Relaxed structures: Cmcm SnSe(010) on P63/mmc Na3P(0001)

6 cells of SnSe(010) on 5 of Na3P(0001), with [100] along [1-100]; the film is strained by −0.3% and −3.5% in the plane and +1.0% along its normal. The learned potential PET-MAD placed the film on the substrate, for up to three pairs of terminations. DFT then relaxed up to 6 Å on each side of the interface, with the rest of the substrate held and the rest of the film rigid, and the same atoms of each slab alone.

The interface (90 Na, 30 P, 48 Se and 48 Sn atoms), relaxed in r2SCAN+rVV10:
216
Lattice="0 8.4854 0 -12.2477 -4.2427 0 0 0 61.44" pbc="T T F"
Na -9.797 -2.825 6.772
Na -7.347 1.418 6.772
Na -2.448 1.418 6.772
Na -4.898 5.66 6.772
Na 0.001 5.66 6.772
P -7.35 -1.414 8.19
P -9.8 2.829 8.19
P -4.901 2.829 8.19
P -0.002 2.829 8.19
P -2.451 7.072 8.19
Na -9.797 0 8.256
Na -4.899 0 8.256
Na 0.001 0 8.256
Na -7.348 4.243 8.256
Na -2.449 4.243 8.256
Na -9.805 -2.831 9.703
Na -7.356 1.411 9.703
Na -2.457 1.411 9.703
Na -4.906 5.654 9.703
Na -0.007 5.654 9.703
Na -7.36 -1.415 11.093
Na -9.81 2.828 11.093
Na -4.911 2.828 11.093
Na -0.012 2.828 11.093
Na -2.461 7.071 11.093
P -9.798 -2.829 12.566
Na -9.798 0 12.566
Na -4.899 0 12.566
Na 0 0 12.566
P -7.349 1.414 12.566
P -2.45 1.414 12.566
Na -7.349 4.243 12.566
Na -2.45 4.243 12.566
P -4.899 5.657 12.566
P 0 5.657 12.566
Na -7.349 -1.414 14.037
Na -9.798 2.829 14.037
Na -4.899 2.829 14.037
Na 0 2.829 14.037
Na -2.45 7.071 14.037
Na -9.798 -2.829 15.463
Na -7.349 1.414 15.463
Na -2.45 1.414 15.463
Na -4.899 5.657 15.463
Na 0 5.657 15.463
P -7.349 -1.414 16.934
Na -9.798 0 16.934
Na -4.899 0 16.934
Na 0 0 16.934
P -9.798 2.829 16.934
P -4.899 2.829 16.934
P 0 2.829 16.934
Na -7.349 4.243 16.934
Na -2.45 4.243 16.934
P -2.45 7.071 16.934
Na -9.798 -2.829 18.405
Na -7.349 1.414 18.405
Na -2.45 1.414 18.405
Na -4.899 5.657 18.405
Na 0 5.657 18.405
Na -7.349 -1.414 19.83
Na -9.798 2.829 19.83
Na -4.899 2.829 19.83
Na 0 2.829 19.83
Na -2.45 7.071 19.83
P -9.798 -2.829 21.301
Na -9.798 0 21.301
Na -4.899 0 21.301
Na 0 0 21.301
P -7.349 1.414 21.301
P -2.45 1.414 21.301
Na -7.349 4.243 21.301
Na -2.45 4.243 21.301
P -4.899 5.657 21.301
P 0 5.657 21.301
Na -7.349 -1.414 22.772
Na -9.798 2.829 22.772
Na -4.899 2.829 22.772
Na 0 2.829 22.772
Na -2.45 7.071 22.772
Na -9.798 -2.829 24.197
Na -7.349 1.414 24.197
Na -2.45 1.414 24.197
Na -4.899 5.657 24.197
Na 0 5.657 24.197
P -7.349 -1.414 25.668
Na -9.798 0 25.668
Na -4.899 0 25.668
Na 0 0 25.668
P -9.798 2.829 25.668
P -4.899 2.829 25.668
P 0 2.829 25.668
Na -7.349 4.243 25.668
Na -2.45 4.243 25.668
P -2.45 7.071 25.668
Na -9.726 -2.932 27.113
Na -2.324 1.538 27.124
Na -4.951 5.564 27.116
Na -7.37 1.341 27.166
Na -0.083 5.781 27.152
Na -11.838 -1.254 28.542
Na -2.853 7.378 28.523
Na -7.331 -1.546 28.584
Na -9.814 2.736 28.617
Na -4.91 2.666 28.64
Na -2.382 4.377 29.39
Na -0.058 0.126 29.834
P -9.709 -2.899 29.934
P -4.873 5.689 29.943
P -12.157 1.418 30.006
P -2.516 1.504 29.959
Na -7.273 4.161 30.339
P -7.368 1.321 30.465
Na -9.873 -0.136 30.739
Na -4.793 -0.001 30.777
Na -7.289 -1.558 31.447
Na -2.089 6.867 31.443
Na -0.564 2.984 31.458
Na -10.14 3.105 31.492
Na -4.267 3.327 31.542
Sn -7.37 1.405 33.094
Sn -11.349 -2.904 33.814
Se -9.414 -0.65 33.904
Se -5.372 -0.63 33.932
Sn -3.238 1.247 33.873
Sn -11.54 1.26 33.872
Sn -3.454 5.59 33.946
Sn -7.408 5.41 33.992
Se -1.241 7.848 34.107
Se -9.437 3.588 34.205
Se -5.373 3.565 34.19
Se -1.308 3.63 34.156
Se -11.452 -2.743 36.522
Se -11.488 1.43 36.614
Se -3.301 1.43 36.606
Se -7.397 5.707 36.622
Se -3.345 5.75 36.617
Sn -9.399 -0.777 36.714
Sn -5.411 -0.761 36.749
Se -7.408 1.448 36.721
Sn -1.239 3.362 36.904
Sn -1.276 7.623 36.869
Sn -9.405 3.287 36.976
Sn -5.399 3.276 36.958
Sn -11.479 -0.536 39.794
Sn -7.396 -0.536 39.794
Sn -3.314 -0.536 39.794
Sn -11.479 3.707 39.794
Sn -7.396 3.707 39.794
Sn -3.314 3.707 39.794
Se -9.437 -2.658 40.093
Se -9.437 1.585 40.093
Se -5.354 1.585 40.093
Se -1.271 1.585 40.093
Se -5.354 5.828 40.093
Se -1.271 5.828 40.093
Se -11.479 -0.537 42.524
Se -7.396 -0.537 42.524
Se -3.313 -0.537 42.524
Se -11.479 3.706 42.524
Se -7.396 3.706 42.524
Se -3.313 3.706 42.524
Sn -9.438 -2.658 42.822
Sn -9.438 1.585 42.822
Sn -5.355 1.585 42.822
Sn -1.273 1.585 42.822
Sn -5.355 5.827 42.822
Sn -1.273 5.827 42.822
Sn -11.479 -2.657 45.72
Sn -11.479 1.586 45.72
Sn -7.396 1.586 45.72
Sn -3.314 1.586 45.72
Sn -7.396 5.828 45.72
Sn -3.314 5.828 45.72
Se -9.437 -0.536 46.019
Se -5.354 -0.536 46.019
Se -9.437 3.706 46.019
Se -5.354 3.706 46.019
Se -1.271 3.706 46.019
Se -1.271 7.949 46.019
Se -11.479 -2.658 48.45
Se -11.479 1.585 48.45
Se -7.396 1.585 48.45
Se -3.313 1.584 48.45
Se -7.396 5.827 48.45
Se -3.313 5.827 48.45
Sn -9.438 -0.537 48.748
Sn -5.355 -0.537 48.748
Sn -9.438 3.706 48.748
Sn -5.355 3.706 48.748
Sn -1.273 3.706 48.748
Sn -1.273 7.949 48.748
Sn -11.505 -0.568 51.681
Sn -7.423 -0.568 51.681
Sn -3.34 -0.568 51.681
Sn -11.505 3.675 51.681
Sn -7.423 3.675 51.681
Sn -3.34 3.675 51.681
Se -9.436 -2.671 51.977
Se -9.436 1.572 51.977
Se -5.353 1.572 51.977
Se -1.271 1.572 51.977
Se -5.353 5.815 51.977
Se -1.271 5.815 51.977
Se -11.47 -0.551 54.396
Se -7.387 -0.551 54.396
Se -3.305 -0.551 54.396
Se -11.47 3.692 54.396
Se -7.387 3.692 54.396
Se -3.305 3.692 54.396
Sn -9.436 -2.676 54.693
Sn -9.436 1.567 54.693
Sn -5.353 1.567 54.693
Sn -1.271 1.567 54.693
Sn -5.353 5.81 54.693
Sn -1.271 5.81 54.693

The strained slab of Cmcm SnSe(010) alone (48 Se and 48 Sn atoms), relaxed in r2SCAN+rVV10:
96
Lattice="0 8.4854 0 -12.2477 -4.2427 0 0 0 34.56" pbc="T T F"
Sn -11.338 -2.301 6.853
Sn -7.255 -2.301 6.853
Sn -11.338 1.942 6.854
Sn -7.256 1.942 6.854
Sn -3.172 1.942 6.853
Sn -3.173 6.185 6.854
Se -9.302 -0.374 7.209
Se -5.218 -0.375 7.207
Se -1.137 -0.374 7.208
Se -9.302 3.868 7.208
Se -5.218 3.869 7.208
Se -1.136 3.868 7.207
Se -11.342 -2.491 9.557
Se -7.26 -2.491 9.557
Se -11.342 1.752 9.557
Se -7.26 1.751 9.557
Se -3.178 1.751 9.556
Se -3.177 5.994 9.557
Sn -9.299 -0.167 9.919
Sn -5.217 -0.166 9.917
Sn -1.134 -0.167 9.918
Sn -9.299 4.077 9.918
Sn -5.217 4.076 9.918
Sn -1.134 4.077 9.918
Sn -11.355 -0.479 12.81
Sn -7.272 -0.479 12.81
Sn -3.19 -0.479 12.81
Sn -11.355 3.764 12.81
Sn -7.272 3.764 12.81
Sn -3.19 3.764 12.81
Se -9.313 -2.6 13.109
Se -9.313 1.642 13.109
Se -5.23 1.642 13.109
Se -1.147 1.642 13.109
Se -5.23 5.885 13.109
Se -1.147 5.885 13.109
Se -11.355 -0.48 15.54
Se -7.272 -0.48 15.54
Se -3.189 -0.48 15.54
Se -11.355 3.763 15.54
Se -7.272 3.763 15.54
Se -3.189 3.763 15.54
Sn -9.314 -2.601 15.838
Sn -9.314 1.642 15.838
Sn -5.231 1.642 15.838
Sn -1.149 1.642 15.838
Sn -5.231 5.885 15.838
Sn -1.149 5.885 15.838
Sn -11.355 -2.6 18.736
Sn -11.355 1.643 18.736
Sn -7.272 1.643 18.736
Sn -3.19 1.643 18.736
Sn -7.272 5.885 18.736
Sn -3.19 5.886 18.736
Se -9.313 -0.479 19.035
Se -5.23 -0.479 19.035
Se -9.313 3.764 19.035
Se -5.23 3.764 19.035
Se -1.147 3.764 19.035
Se -1.147 8.006 19.035
Se -11.355 -2.601 21.466
Se -11.355 1.642 21.466
Se -7.272 1.642 21.466
Se -3.189 1.642 21.466
Se -7.272 5.884 21.466
Se -3.189 5.884 21.466
Sn -9.314 -0.479 21.764
Sn -5.231 -0.48 21.764
Sn -9.314 3.763 21.764
Sn -5.231 3.763 21.764
Sn -1.149 3.763 21.764
Sn -1.149 8.006 21.764
Sn -11.381 -0.511 24.697
Sn -7.299 -0.511 24.697
Sn -3.216 -0.511 24.697
Sn -11.381 3.732 24.697
Sn -7.299 3.732 24.697
Sn -3.216 3.732 24.697
Se -9.312 -2.614 24.993
Se -9.312 1.629 24.993
Se -5.229 1.629 24.993
Se -1.147 1.629 24.993
Se -5.229 5.872 24.993
Se -1.147 5.872 24.993
Se -11.346 -0.494 27.412
Se -7.263 -0.494 27.412
Se -3.181 -0.494 27.412
Se -11.346 3.749 27.412
Se -7.263 3.749 27.412
Se -3.181 3.749 27.412
Sn -9.312 -2.619 27.709
Sn -9.312 1.624 27.709
Sn -5.229 1.624 27.709
Sn -1.147 1.624 27.709
Sn -5.229 5.867 27.709
Sn -1.147 5.867 27.709
